Relaxed crystal structures

Ti6C5F (C2/m), relaxed in r2SCAN:
{"group": "C2/m", "cell": {"a": 5.364, "b": 9.257, "c": 5.344, "beta": 109.83}, "sites": [["Ti", "4i", 0.269, 0, 0.7312], ["Ti", "8j", 0.2663, 0.1798, 0.258], ["F", "2a", 0, 0, 0], ["C", "2d", 0, 0.5, 0.5], ["C", "4g", 0, 0.3328, 0], ["C", "4h", 0, 0.1644, 0.5]]}

Ti18C15N (C2/m), relaxed in r2SCAN:
{"group": "C2/m", "cell": {"a": 5.307, "b": 9.177, "c": 15.888, "beta": 109.57}, "sites": [["Ti", "4i", 0.2654, 0, 0.2459], ["Ti", "4i", 0.2631, 0, 0.5789], ["Ti", "4i", 0.2498, 0, 0.916], ["Ti", "8j", 0.247, 0.1661, 0.0806], ["Ti", "8j", 0.2611, 0.1756, 0.418], ["Ti", "8j", 0.2633, 0.1761, 0.7543], ["N", "2a", 0, 0, 0], ["C", "2d", 0, 0.5, 0.5], ["C", "4i", 0.5009, 0, 0.1671], ["C", "4g", 0, 0.3328, 0], ["C", "8j", 0.0006, 0.3333, 0.3327], ["C", "4h", 0, 0.1669, 0.5], ["C", "8j", 0.0009, 0.1664, 0.1673]]}

Ti5VC5 (C2/m), relaxed in PBEsol:
{"group": "C2/m", "cell": {"a": 9.499, "b": 4.252, "c": 6.033, "beta": 108.59}, "sites": [["Ti", "2a", 0, 0, 0], ["Ti", "4i", 0.3236, 0, 0.1718], ["Ti", "4i", 0.3304, 0, 0.6547], ["V", "2c", 0, 0, 0.5], ["C", "2d", 0, 0.5, 0.5], ["C", "4i", 0.165, 0, 0.3341], ["C", "4i", 0.1652, 0, 0.8316]]}

Ti18BC15 (C2/m), relaxed in r2SCAN:
{"group": "C2/m", "cell": {"a": 5.329, "b": 9.216, "c": 15.955, "beta": 109.57}, "sites": [["Ti", "4i", 0.2658, 0, 0.246], ["Ti", "4i", 0.263, 0, 0.5785], ["Ti", "4i", 0.2541, 0, 0.9149], ["Ti", "8j", 0.2531, 0.17, 0.0822], ["Ti", "8j", 0.2618, 0.176, 0.4181], ["Ti", "8j", 0.2619, 0.1758, 0.7533], ["B", "2a", 0, 0, 0], ["C", "2d", 0, 0.5, 0.5], ["C", "4i", 0.5037, 0, 0.1693], ["C", "4g", 0, 0.3327, 0], ["C", "8j", 0.0013, 0.3335, 0.334], ["C", "4h", 0, 0.1666, 0.5], ["C", "8j", 0.003, 0.1669, 0.1694]]}
